Relaxed structures from a DFT study of interstitial O at the coincidence interface of Pnma NiSi(010) with two sheets of graphene

They can include metastable forms and reference structures, such as a clean host or a free molecule. Learned potentials proposed many of the starting structures, and made any amorphous part.

A periodic cell (C84Ni65OSi65), relaxed in r2SCAN+rVV10 with the first 58 atoms held:
215
Lattice="5.0979 5.5565 0 -10.1958 11.1131 0 0.3987 -1.5391 21.9629" pbc="T T T"
C 0.135 -0.316 16.065
C -0.919 0.656 16.063
C 1.834 1.535 16.065
C -0.594 2.065 16.065
C 0.781 2.507 16.068
C -3.021 2.595 16.069
C -1.647 3.036 16.068
C 3.533 3.387 16.069
C 1.106 3.917 16.067
C -1.322 4.446 16.077
C 2.48 4.359 16.07
C 0.053 4.889 16.073
C -3.749 4.976 16.093
C -2.375 5.417 16.093
C 2.805 5.77 16.07
C -4.802 5.947 16.101
C 0.378 6.3 16.075
C 1.752 6.742 16.068
C -2.049 6.828 16.102
C -0.675 7.27 16.094
C -4.477 7.357 16.11
C -3.103 7.799 16.105
C -6.905 7.886 16.104
C -5.531 8.328 16.111
C -0.35 8.68 16.095
C -7.959 8.858 16.09
C 1.024 9.122 16.084
C -2.778 9.209 16.11
C -5.206 9.739 16.106
C -1.403 9.651 16.106
C -3.831 10.181 16.111
C -7.634 10.268 16.077
C -6.26 10.71 16.086
C -1.078 11.061 16.106
C -8.687 11.239 16.065
C -3.506 11.59 16.111
C -2.132 12.033 16.112
C -5.935 12.12 16.08
C -4.56 12.562 16.097
C -6.988 13.09 16.068
C -4.235 13.972 16.084
C -5.289 14.943 16.072
Si -0.189 -0.457 19.531
Si -2.741 3.088 19.543
Si 2.358 3.109 19.535
Si -5.304 5.098 19.546
Si -0.199 5.089 19.543
Si -2.754 8.647 19.548
Si -7.851 8.66 19.534
Si -5.306 10.656 19.54
Ni 0.627 1.664 19.604
Ni -1.927 6.532 19.612
Ni 3.173 6.527 19.611
Ni -4.482 7.213 19.619
Ni 0.625 7.204 19.621
Ni -7.029 12.102 19.615
Ni -1.935 12.096 19.614
Ni -4.481 12.772 19.607
Si -3.159 4.692 0.837
Si -5.728 6.572 0.829
Si -0.615 6.559 0.84
Si -8.279 10.278 0.847
Si -3.179 10.258 0.831
Si -5.729 12.132 0.836
Si -0.612 1.009 0.853
Ni -2.293 2.508 0.873
Ni 0.254 3.204 0.879
Si 1.938 4.713 0.852
Ni -7.411 8.078 0.874
Ni -2.301 8.063 0.864
Ni 0.255 8.749 0.875
Ni -4.859 8.76 0.861
Ni -7.404 13.636 0.878
Ni -4.855 14.324 0.869
Si 1.201 1.937 2.534
Si -1.342 3.781 2.528
Ni -4.767 5.291 2.489
Ni 0.344 5.289 2.518
Ni -2.212 5.967 2.503
Ni 2.899 5.976 2.539
Si -3.908 7.466 2.491
Si 1.217 7.469 2.515
Si -6.462 9.368 2.504
Si -1.361 9.35 2.497
Ni -9.863 10.866 2.537
Ni -4.774 10.863 2.503
Ni -7.318 11.546 2.523
Ni -2.228 11.535 2.498
Si -3.917 13.046 2.512
Si -6.451 14.906 2.532
Si -5.729 6.567 4.142
Ni -7.413 8.087 4.138
Ni -2.317 8.058 4.135
Ni -4.863 8.749 4.142
Ni 0.242 8.75 4.133
Si -3.183 10.237 4.136
Si -0.61 1.009 4.223
Ni -2.291 2.514 4.201
Ni 0.263 3.203 4.195
Si -3.171 4.698 4.155
Si 1.943 4.715 4.205
Si -0.62 6.562 4.165
Si -8.274 10.286 4.198
Si -5.721 12.144 4.171
Ni -7.403 13.648 4.209
Ni -4.859 14.33 4.175
Ni -2.251 11.522 5.745
Si -1.327 3.825 5.828
Ni -4.779 5.272 5.782
Ni 0.342 5.296 5.843
Ni -2.23 5.984 5.801
Si -3.932 7.473 5.827
Si 1.19 7.499 5.824
Si -1.365 9.322 5.808
Si -6.43 9.371 5.792
Ni -4.767 10.865 5.812
Ni -7.303 11.568 5.845
Si -3.905 13.067 5.846
Si 1.198 1.982 5.935
Si 3.775 3.78 5.91
Ni 2.87 5.967 5.882
Ni -9.86 10.874 5.877
Ni -2.316 2.59 7.382
Si -5.868 6.458 7.398
Si -0.619 6.616 7.43
Ni -7.388 8.12 7.383
Ni -2.361 8.073 7.431
Si -3.185 10.208 7.415
Si -0.64 1.058 7.528
Si -3.221 4.819 7.542
Ni -4.879 8.682 7.529
Ni 0.251 8.775 7.462
Si -8.217 10.253 7.505
Si -5.674 12.119 7.518
Ni -4.798 14.307 7.533
Ni 2.811 2.517 7.571
Si 1.85 4.68 7.567
Ni 0.18 3.21 7.694
Ni 2.845 6.016 8.945
Ni 0.404 -0.251 9.005
Ni -5.05 5.163 9.014
Si 3.71 3.993 9.147
Ni 0.331 5.486 9.127
Ni -2.121 6.209 9.078
Si -4.051 7.249 9.129
Ni -4.599 10.871 9.083
Ni -7.255 11.489 9.087
Si 1.216 1.827 9.199
Si -1.511 3.997 9.168
Si -6.411 9.439 9.207
Si 1.412 7.734 9.282
Si -3.477 12.932 9.252
Si -1.004 8.356 9.431
Ni -6.315 7.241 9.512
Si -2.208 10.689 9.573
Ni -5.614 13.166 9.595
O -2.559 3.124 10.166
C 0.139 -0.308 12.697
C 0.462 1.102 12.709
C 1.838 1.544 12.699
C -0.591 2.072 12.74
C 2.161 2.954 12.701
C 3.536 3.398 12.691
C -0.267 3.482 12.747
C 1.109 3.925 12.724
C 3.861 4.807 12.706
C 1.433 5.335 12.743
C 2.809 5.778 12.736
C -6.575 9.305 12.733
C -5.199 9.746 12.743
C -9.003 9.834 12.696
C -7.628 10.276 12.706
C -4.875 11.156 12.729
C -7.305 11.685 12.694
C -5.929 12.127 12.693
C -3.177 13.009 12.74
C -5.605 13.538 12.68
C -4.228 13.981 12.704
C -1.965 1.631 12.77
C -2.692 4.012 12.82
C -1.319 4.454 12.786
C -3.742 4.982 12.807
C -0.993 5.864 12.784
C 0.382 6.306 12.775
C -3.419 6.393 12.796
C -2.045 6.835 12.797
C -5.846 6.923 12.776
C -4.471 7.364 12.783
C 0.708 7.716 12.803
C -6.899 7.895 12.751
C -1.72 8.245 12.799
C 2.081 8.158 12.817
C -0.345 8.688 12.806
C -4.147 8.774 12.771
C -2.773 9.216 12.789
C -0.02 10.098 12.802
C -2.448 10.627 12.781
C -1.072 11.069 12.793
C -3.502 11.6 12.757
Si 1.61 0.403 21.147
Si -0.926 2.232 21.144
Si -3.484 5.943 21.141
Si 1.62 5.942 21.149
Si -6.045 7.805 21.145
Si -0.933 7.796 21.145
Si -3.491 11.511 21.143
Si -6.033 13.36 21.147
Ni -4.371 3.762 21.156
Ni 0.733 3.761 21.155
Ni -1.819 4.419 21.154
Ni 3.286 4.427 21.158
Ni -9.47 9.33 21.154
Ni -4.381 9.327 21.151
Ni -6.926 9.988 21.152
Ni -1.829 9.983 21.151

A slab (C84Ni65Si65), relaxed in r2SCAN+rVV10 with the first 58 atoms held:
214
Lattice="5.0979 5.5565 0 -10.1958 11.1131 0 0 0 31.92" pbc="T T F"
C -0.594 2.065 9.863
C 0.781 2.507 9.867
C -1.647 3.037 9.866
C 1.106 3.917 9.866
C -1.321 4.446 9.875
C 2.48 4.359 9.868
C 0.053 4.889 9.871
C -3.749 4.976 9.891
C -2.375 5.418 9.891
C 2.805 5.77 9.868
C -4.802 5.947 9.899
C 4.179 6.212 9.862
C 0.378 6.299 9.873
C 1.752 6.742 9.866
C -2.049 6.828 9.9
C -0.675 7.27 9.892
C -4.477 7.357 9.908
C -3.103 7.799 9.903
C -6.905 7.886 9.902
C 2.077 8.151 9.867
C -5.531 8.328 9.909
C -0.35 8.68 9.893
C -7.959 8.858 9.888
C 1.024 9.122 9.882
C -2.778 9.209 9.908
C -5.206 9.739 9.904
C -1.403 9.651 9.904
C -3.831 10.181 9.909
C -7.634 10.268 9.876
C -6.26 10.71 9.884
C -1.078 11.061 9.904
C -8.687 11.239 9.863
C -3.506 11.59 9.909
C -2.132 12.033 9.91
C -5.935 12.12 9.878
C -8.362 12.648 9.864
C -4.56 12.562 9.896
C -6.988 13.09 9.866
C -4.235 13.972 9.882
C -6.663 14.5 9.867
C -5.289 14.943 9.87
C -4.963 16.353 9.863
Si -2.741 3.088 13.341
Si 2.358 3.109 13.333
Si -0.199 5.089 13.341
Si -2.754 8.647 13.346
Si -7.851 8.66 13.332
Si -5.306 10.656 13.338
Si -0.206 10.655 13.345
Si -5.287 16.212 13.329
Ni 0.627 1.664 13.402
Ni -1.927 6.532 13.411
Ni 3.173 6.527 13.409
Ni -4.482 7.213 13.417
Ni 0.625 7.204 13.419
Ni -7.029 12.102 13.413
Ni -1.935 12.097 13.412
Ni -4.481 12.772 13.406
C 0.417 1.002 6.507
C -0.636 1.974 6.507
C 2.117 2.854 6.507
C -0.311 3.383 6.508
C 1.063 3.827 6.507
C -2.739 3.912 6.514
C -1.365 4.356 6.512
C 3.816 4.706 6.508
C -3.792 4.885 6.52
C 1.388 5.235 6.508
C 2.762 5.679 6.507
C -1.039 5.764 6.515
C 0.335 6.208 6.512
C -3.467 6.293 6.522
C -2.093 6.737 6.52
C -5.894 6.822 6.526
C 3.088 7.087 6.508
C -4.521 7.266 6.526
C 0.66 7.616 6.514
C -6.948 7.796 6.524
C -1.767 8.146 6.522
C 2.034 8.06 6.512
C -0.394 8.589 6.52
C -4.195 8.675 6.526
C -2.821 9.119 6.526
C -6.623 9.204 6.521
C -5.248 9.648 6.524
C -0.068 9.998 6.522
C -7.676 10.177 6.516
C -2.496 10.527 6.526
C -1.122 10.971 6.526
C -4.923 11.056 6.522
C -3.549 11.5 6.524
C -7.351 11.585 6.513
C -5.977 12.03 6.516
C -8.405 12.559 6.509
C -3.224 12.908 6.522
C -5.651 13.438 6.513
C -4.277 13.882 6.516
C -6.705 14.411 6.509
C -3.952 15.29 6.513
C -5.006 16.263 6.509
Si -0.929 2.232 14.947
Si -3.486 5.944 14.945
Si -6.044 7.806 14.945
Si -0.936 7.796 14.944
Si -3.491 11.515 14.947
Si -6.035 13.361 14.949
Ni 0.73 3.763 14.956
Ni -1.823 4.418 14.961
Ni 3.282 4.428 14.961
Si 1.618 5.945 14.952
Ni -4.38 9.329 14.954
Ni 0.727 9.319 14.954
Ni -6.929 9.99 14.956
Ni -1.831 9.982 14.956
Si -8.588 11.522 14.952
Ni -4.373 14.89 14.956
Ni 0.646 1.666 16.65
Si -2.77 3.155 16.61
Si 2.326 3.178 16.619
Si -0.219 5.013 16.616
Ni -1.902 6.524 16.632
Ni 3.199 6.529 16.646
Ni -4.461 7.213 16.634
Ni 0.646 7.206 16.639
Si -7.878 8.736 16.613
Si -2.778 8.713 16.599
Si -5.331 10.593 16.604
Si -0.23 10.579 16.602
Ni -7.004 12.102 16.648
Ni -1.908 12.096 16.635
Ni -4.459 12.783 16.641
Si -5.315 16.142 16.62
Si -0.948 2.245 18.304
Ni 0.736 3.754 18.306
Ni -1.82 4.423 18.282
Ni 3.287 4.441 18.303
Si -3.511 5.922 18.27
Si 1.599 5.936 18.295
Si -6.063 7.825 18.278
Si -0.961 7.799 18.279
Ni -4.372 9.322 18.271
Ni 0.727 9.302 18.276
Ni -6.92 10.007 18.29
Ni -1.828 9.986 18.267
Si -8.601 11.517 18.311
Si -3.508 11.502 18.28
Si -6.054 13.379 18.297
Ni -4.365 14.889 18.302
Si -2.777 3.155 19.948
Ni -1.927 6.514 19.924
Ni -4.468 7.202 19.919
Ni 0.632 7.204 19.939
Si -2.788 8.698 19.915
Si -5.314 10.602 19.941
Si -0.239 10.573 19.93
Ni -1.913 12.101 19.919
Ni -4.454 12.789 19.936
Ni 0.647 1.664 19.984
Si 2.34 3.18 19.98
Si -0.235 5.019 19.956
Ni 3.195 6.535 19.967
Si -7.867 8.743 19.964
Ni -6.997 12.114 19.968
Si -5.318 16.147 19.982
Ni -1.86 9.971 21.549
Ni 0.727 3.749 21.606
Ni -1.851 4.423 21.608
Si -3.546 5.929 21.614
Si 1.603 5.965 21.627
Si -6.028 7.832 21.576
Si -0.995 7.775 21.6
Ni -4.362 9.326 21.597
Ni 0.707 9.282 21.585
Ni -6.893 10.026 21.615
Si -3.498 11.536 21.623
Ni -4.36 14.898 21.634
Si -0.975 2.244 21.667
Ni 3.273 4.455 21.66
Si -8.577 11.529 21.669
Si -6.013 13.363 21.659
Si -0.228 5.042 23.235
Ni -1.976 6.502 23.245
Ni 0.598 7.23 23.228
Si -2.781 8.665 23.239
Si -0.382 10.499 23.186
Ni -1.9 12.158 23.173
Ni 0.643 1.645 23.337
Si 2.315 3.156 23.31
Ni -4.482 7.15 23.326
Si -7.827 8.738 23.291
Si -5.263 10.593 23.283
Ni -6.956 12.119 23.335
Ni -4.406 12.8 23.283
Si -5.343 16.17 23.328
Si -2.845 3.254 23.375
Ni 3.154 6.615 23.369
Ni 0.753 3.782 24.803
Ni 3.234 4.52 24.806
Ni 0.432 9.205 24.794
Ni -4.296 14.885 24.819
Si -0.995 2.425 24.91
Ni -1.726 4.612 24.892
Si -3.632 5.714 24.935
Ni -4.191 9.378 24.877
Ni -6.848 9.98 24.858
Si -8.574 11.42 24.936
Si 1.466 5.923 24.994
Si -6.006 7.938 25.008
Si -6.121 13.6 24.984
Si -3.063 11.467 25.096
Si -0.737 6.994 25.202
Ni -0.798 11.303 25.296
Ni -5.206 11.666 25.323
Si -1.832 9.234 25.431

A slab (C84Ni65OSi65), relaxed in r2SCAN+rVV10 with the first 58 atoms held:
215
Lattice="5.0979 5.5565 0 -10.1958 11.1131 0 0 0 31.92" pbc="T T F"
C -0.594 2.065 9.863
C 0.781 2.507 9.867
C -1.647 3.036 9.866
C 1.106 3.917 9.866
C -1.322 4.446 9.875
C 2.48 4.359 9.868
C 0.053 4.889 9.871
C -3.749 4.976 9.891
C -2.375 5.417 9.891
C 2.805 5.77 9.868
C -4.802 5.947 9.9
C 4.179 6.213 9.862
C 0.378 6.3 9.873
C 1.752 6.742 9.866
C -2.049 6.828 9.9
C -0.675 7.27 9.892
C -4.477 7.357 9.908
C -3.103 7.799 9.903
C -6.905 7.886 9.902
C 2.077 8.152 9.867
C -5.531 8.328 9.909
C -0.35 8.68 9.893
C -7.959 8.858 9.888
C 1.024 9.122 9.882
C -2.778 9.209 9.908
C -5.206 9.739 9.904
C -1.403 9.651 9.904
C -3.831 10.181 9.909
C -7.634 10.268 9.876
C -6.26 10.71 9.884
C -1.078 11.061 9.904
C -8.687 11.239 9.863
C -3.506 11.59 9.909
C -2.132 12.033 9.91
C -5.935 12.12 9.878
C -8.362 12.648 9.864
C -4.56 12.562 9.895
C -6.988 13.09 9.866
C -4.235 13.972 9.882
C -6.663 14.5 9.867
C -5.289 14.943 9.87
C -4.963 16.354 9.863
Si -2.741 3.088 13.341
Si 2.358 3.109 13.333
Si -0.199 5.089 13.341
Si -2.754 8.647 13.346
Si -7.851 8.66 13.332
Si -5.306 10.656 13.338
Si -0.206 10.655 13.345
Si -5.287 16.213 13.329
Ni 0.627 1.664 13.402
Ni -1.927 6.532 13.411
Ni 3.173 6.527 13.409
Ni -4.482 7.213 13.417
Ni 0.625 7.204 13.419
Ni -7.029 12.102 13.413
Ni -1.935 12.096 13.412
Ni -4.481 12.772 13.406
C 0.357 1.107 6.502
C -0.697 2.08 6.503
C 2.056 2.96 6.502
C -0.372 3.489 6.504
C 1.002 3.933 6.503
C -2.799 4.018 6.511
C -1.425 4.462 6.508
C 3.755 4.812 6.503
C -3.853 4.991 6.516
C 1.328 5.341 6.504
C 2.701 5.785 6.503
C -1.1 5.87 6.511
C 0.274 6.314 6.508
C -3.527 6.399 6.519
C -2.154 6.843 6.516
C -5.955 6.929 6.521
C 3.027 7.193 6.503
C -4.581 7.372 6.521
C 0.599 7.722 6.511
C -7.009 7.902 6.519
C 1.973 8.166 6.508
C -1.828 8.252 6.519
C -0.454 8.695 6.516
C -4.256 8.781 6.521
C -2.882 9.225 6.521
C -6.683 9.31 6.516
C -5.309 9.754 6.519
C -0.129 10.104 6.518
C -7.737 10.283 6.51
C -2.556 10.633 6.521
C -1.183 11.077 6.521
C -4.984 11.162 6.516
C -3.61 11.606 6.519
C -7.412 11.691 6.508
C -6.038 12.135 6.511
C -8.465 12.664 6.503
C -3.285 13.014 6.516
C -5.712 13.544 6.508
C -4.338 13.987 6.511
C -6.766 14.517 6.504
C -4.013 15.396 6.508
C -5.067 16.369 6.504
Si -0.932 2.232 14.948
Si -3.484 5.944 14.944
Si -6.042 7.806 14.943
Si -0.935 7.795 14.945
Si -3.489 11.515 14.948
Si -6.035 13.362 14.948
Ni 0.727 3.764 14.955
Ni -1.823 4.417 14.962
Ni 3.28 4.429 14.96
Si 1.616 5.946 14.952
Ni -4.377 9.329 14.954
Ni 0.728 9.318 14.952
Ni -6.928 9.991 14.954
Ni -1.828 9.982 14.957
Si -8.588 11.523 14.953
Ni -4.373 14.89 14.955
Ni 0.642 1.667 16.649
Si -2.774 3.158 16.614
Si 2.32 3.179 16.618
Si -0.222 5.01 16.618
Ni -1.901 6.523 16.635
Ni 3.193 6.53 16.65
Ni -4.457 7.211 16.633
Ni 0.643 7.205 16.639
Si -7.874 8.734 16.61
Si -2.772 8.712 16.6
Si -5.328 10.597 16.601
Si -0.224 10.576 16.604
Ni -7.004 12.103 16.646
Ni -1.901 12.095 16.634
Ni -4.455 12.785 16.64
Si -5.32 16.144 16.617
Si -0.953 2.244 18.306
Ni 0.728 3.753 18.31
Ni -1.822 4.42 18.293
Ni 3.277 4.441 18.3
Si -3.507 5.924 18.275
Si 1.584 5.936 18.3
Si -6.053 7.827 18.276
Si -0.957 7.796 18.285
Ni -4.364 9.323 18.264
Ni 0.727 9.301 18.286
Ni -6.916 10.008 18.28
Ni -1.82 9.986 18.269
Si -8.605 11.515 18.305
Si -3.499 11.502 18.275
Si -6.055 13.385 18.289
Ni -4.364 14.889 18.291
Ni -1.927 6.518 19.936
Ni -4.457 7.209 19.922
Si -2.781 8.705 19.917
Si -5.303 10.602 19.933
Si -0.228 10.586 19.933
Ni -6.993 12.108 19.945
Ni -1.903 12.108 19.92
Ni -4.447 12.791 19.922
Ni 0.638 1.659 19.983
Si -2.784 3.152 19.958
Si 2.329 3.172 19.975
Si -0.246 5.007 19.974
Ni 3.185 6.529 19.959
Ni 0.623 7.198 19.958
Si -7.86 8.746 19.95
Si -5.324 16.143 19.969
Ni -1.854 9.987 21.548
Ni 0.709 3.736 21.631
Ni -1.86 4.417 21.63
Ni 3.271 4.438 21.645
Si 1.593 5.931 21.62
Si -3.517 5.958 21.646
Si -1.01 7.776 21.625
Si -6.011 7.854 21.568
Ni -4.344 9.342 21.604
Ni 0.699 9.294 21.585
Ni -6.882 10.033 21.599
Si -8.571 11.509 21.64
Si -3.493 11.551 21.62
Si -6.01 13.346 21.64
Ni -4.358 14.885 21.606
Si -0.999 2.22 21.676
Ni 0.583 7.195 23.214
Si -0.357 10.574 23.154
Ni -1.899 12.2 23.154
Ni 0.639 1.615 23.276
Si 2.342 3.118 23.277
Si -2.868 3.162 23.336
Si -0.266 5.01 23.272
Ni -4.462 7.209 23.336
Si -2.75 8.711 23.27
Si -7.838 8.774 23.284
Si -5.257 10.608 23.28
Ni -6.956 12.108 23.323
Ni -4.404 12.814 23.272
Si -5.337 16.146 23.301
Ni -1.945 6.523 23.36
Ni 3.125 6.553 23.381
Ni 0.754 3.681 24.732
Ni 0.507 9.318 24.736
Ni -1.82 4.424 24.82
Ni 3.249 4.488 24.803
Ni -4.315 14.888 24.826
Si -0.983 2.313 24.929
Ni -4.178 9.435 24.88
Ni -6.867 10.032 24.856
Si -8.622 11.446 24.936
Si -3.55 5.81 24.988
Si 1.454 5.814 24.987
Si -6.005 8.009 24.987
Si -6.139 13.577 25.006
Si -3.029 11.559 25.102
Si -0.679 7.323 25.161
Ni -0.743 11.388 25.257
Ni -5.174 11.679 25.324
Si -1.811 9.37 25.471
O 0.464 6.56 26.135

A slab (C84Ni65OSi65), relaxed in r2SCAN+rVV10 with the first 58 atoms held:
215
Lattice="5.0979 5.5565 0 -10.1958 11.1131 0 0 0 31.92" pbc="T T F"
C -0.594 2.065 9.863
C 0.781 2.507 9.867
C -1.647 3.036 9.866
C 1.106 3.917 9.866
C -1.322 4.446 9.875
C 2.48 4.359 9.868
C 0.053 4.889 9.871
C -3.749 4.976 9.891
C -2.375 5.417 9.891
C 2.805 5.77 9.868
C -4.802 5.947 9.9
C 4.179 6.213 9.862
C 0.378 6.3 9.873
C 1.752 6.742 9.866
C -2.049 6.828 9.9
C -0.675 7.27 9.892
C -4.477 7.357 9.908
C -3.103 7.799 9.903
C -6.905 7.886 9.902
C 2.077 8.152 9.867
C -5.531 8.328 9.909
C -0.35 8.68 9.893
C -7.959 8.858 9.888
C 1.024 9.122 9.882
C -2.778 9.209 9.908
C -5.206 9.739 9.904
C -1.403 9.651 9.904
C -3.831 10.181 9.909
C -7.634 10.268 9.876
C -6.26 10.71 9.884
C -1.078 11.061 9.904
C -8.687 11.239 9.863
C -3.506 11.59 9.909
C -2.132 12.033 9.91
C -5.935 12.12 9.878
C -8.362 12.648 9.864
C -4.56 12.562 9.895
C -6.988 13.09 9.866
C -4.235 13.972 9.882
C -6.663 14.5 9.867
C -5.289 14.943 9.87
C -4.963 16.354 9.863
Si -2.741 3.088 13.341
Si 2.358 3.109 13.333
Si -0.199 5.089 13.341
Si -2.754 8.647 13.346
Si -7.851 8.66 13.332
Si -5.306 10.656 13.338
Si -0.206 10.655 13.345
Si -5.287 16.213 13.329
Ni 0.627 1.664 13.402
Ni -1.927 6.532 13.411
Ni 3.173 6.527 13.409
Ni -4.482 7.213 13.417
Ni 0.625 7.204 13.419
Ni -7.029 12.102 13.413
Ni -1.935 12.096 13.412
Ni -4.481 12.772 13.406
C 0.428 1.117 6.506
C -0.625 2.09 6.506
C 2.127 2.97 6.506
C -0.3 3.499 6.507
C 1.074 3.943 6.506
C -2.728 4.028 6.514
C -1.354 4.472 6.512
C 3.827 4.822 6.506
C -3.781 5.001 6.52
C 1.399 5.351 6.507
C 2.773 5.795 6.506
C -1.028 5.88 6.514
C 0.346 6.324 6.512
C -3.456 6.409 6.522
C -5.883 6.939 6.524
C -2.082 6.853 6.52
C 3.099 7.203 6.507
C -4.51 7.382 6.525
C 0.671 7.732 6.514
C -6.937 7.912 6.522
C 2.045 8.176 6.511
C -1.757 8.261 6.522
C -0.383 8.705 6.52
C -4.184 8.791 6.525
C -2.81 9.235 6.525
C -6.612 9.32 6.52
C -5.238 9.764 6.522
C -0.057 10.114 6.522
C -7.665 10.293 6.514
C -2.485 10.643 6.525
C -1.111 11.087 6.525
C -4.912 11.172 6.52
C -3.538 11.616 6.523
C -7.34 11.701 6.511
C -5.966 12.145 6.514
C -8.394 12.674 6.507
C -3.213 13.024 6.52
C -5.641 13.553 6.511
C -4.267 13.997 6.514
C -6.694 14.526 6.508
C -3.941 15.406 6.511
C -4.995 16.379 6.507
Si -0.928 2.233 14.945
Si -3.484 5.947 14.946
Si -6.045 7.806 14.945
Si -0.935 7.797 14.945
Si -3.492 11.515 14.948
Si -6.035 13.361 14.949
Ni 0.732 3.764 14.955
Ni -1.822 4.42 14.957
Ni 3.283 4.427 14.96
Si 1.619 5.945 14.953
Ni -4.38 9.329 14.951
Ni 0.727 9.321 14.956
Ni -6.929 9.988 14.957
Ni -1.831 9.983 14.954
Si -8.587 11.52 14.951
Ni -4.372 14.888 14.954
Ni 0.648 1.663 16.647
Si -2.764 3.155 16.606
Si 2.332 3.176 16.619
Si -0.218 5.017 16.61
Ni -1.9 6.527 16.632
Ni 3.203 6.529 16.643
Ni -4.462 7.218 16.632
Ni 0.649 7.208 16.642
Si -7.883 8.738 16.615
Si -2.78 8.719 16.6
Si -5.332 10.59 16.607
Si -0.231 10.586 16.6
Ni -7.004 12.101 16.649
Ni -1.91 12.097 16.639
Ni -4.46 12.782 16.641
Si -5.314 16.139 16.621
Si -0.947 2.243 18.303
Ni 0.741 3.752 18.293
Ni -1.815 4.426 18.275
Ni 3.291 4.438 18.308
Si -3.507 5.926 18.268
Si 1.611 5.933 18.29
Si -6.063 7.827 18.279
Si -0.961 7.808 18.274
Ni -4.374 9.323 18.275
Ni 0.731 9.308 18.266
Ni -6.924 10.005 18.293
Ni -1.829 9.992 18.268
Si -8.6 11.513 18.309
Si -3.515 11.505 18.284
Si -6.057 13.371 18.306
Ni -4.369 14.887 18.309
Si -2.771 3.16 19.937
Si -0.225 5.021 19.945
Ni -1.916 6.519 19.918
Ni -4.464 7.205 19.92
Ni 0.64 7.208 19.917
Si -2.782 8.695 19.912
Si -5.326 10.602 19.944
Si -0.231 10.579 19.924
Ni -1.914 12.101 19.914
Ni -4.463 12.787 19.948
Ni 0.654 1.664 19.974
Si 2.336 3.181 19.983
Ni 3.201 6.534 19.977
Si -7.875 8.742 19.967
Ni -7.007 12.112 19.98
Si -5.319 16.143 19.995
Ni -1.853 9.976 21.53
Si -0.936 2.274 21.625
Ni 0.734 3.758 21.624
Ni -1.834 4.438 21.595
Si -3.529 5.937 21.616
Si 1.59 5.97 21.62
Si -6.033 7.827 21.573
Si -0.964 7.778 21.601
Ni -4.367 9.32 21.587
Ni 0.721 9.288 21.571
Ni -6.911 10.024 21.615
Si -3.501 11.524 21.618
Ni -4.366 14.897 21.645
Ni 3.261 4.431 21.67
Si -8.605 11.558 21.711
Si -6.03 13.361 21.68
Si -0.222 5.077 23.217
Ni -1.965 6.54 23.232
Ni 3.179 6.61 23.208
Si -2.787 8.674 23.212
Si -0.376 10.475 23.181
Ni -1.896 12.136 23.168
Si 2.238 3.136 23.348
Si -2.825 3.27 23.343
Ni -4.483 7.143 23.318
Ni 0.642 7.231 23.266
Si -7.819 8.711 23.28
Si -5.278 10.576 23.277
Ni -6.991 12.094 23.338
Ni -4.407 12.775 23.282
Si -5.338 16.183 23.312
Ni 0.572 1.666 23.489
Ni 3.232 4.48 24.713
Ni 0.41 9.169 24.804
Ni -4.293 14.87 24.781
Ni 0.72 3.949 24.914
Ni -1.724 4.663 24.863
Si -3.658 5.693 24.914
Ni -4.202 9.342 24.865
Ni -6.855 9.948 24.858
Si -6.101 13.573 24.934
Si -1.128 2.45 25.002
Si -6.012 7.904 25.007
Si -8.575 11.394 24.989
Si 1.851 6.213 25.132
Si -3.076 11.411 25.067
Si -0.574 6.766 25.248
Ni -0.816 11.264 25.293
Ni -5.22 11.632 25.32
Si -1.833 9.167 25.408
O 2.936 7.171 26.052
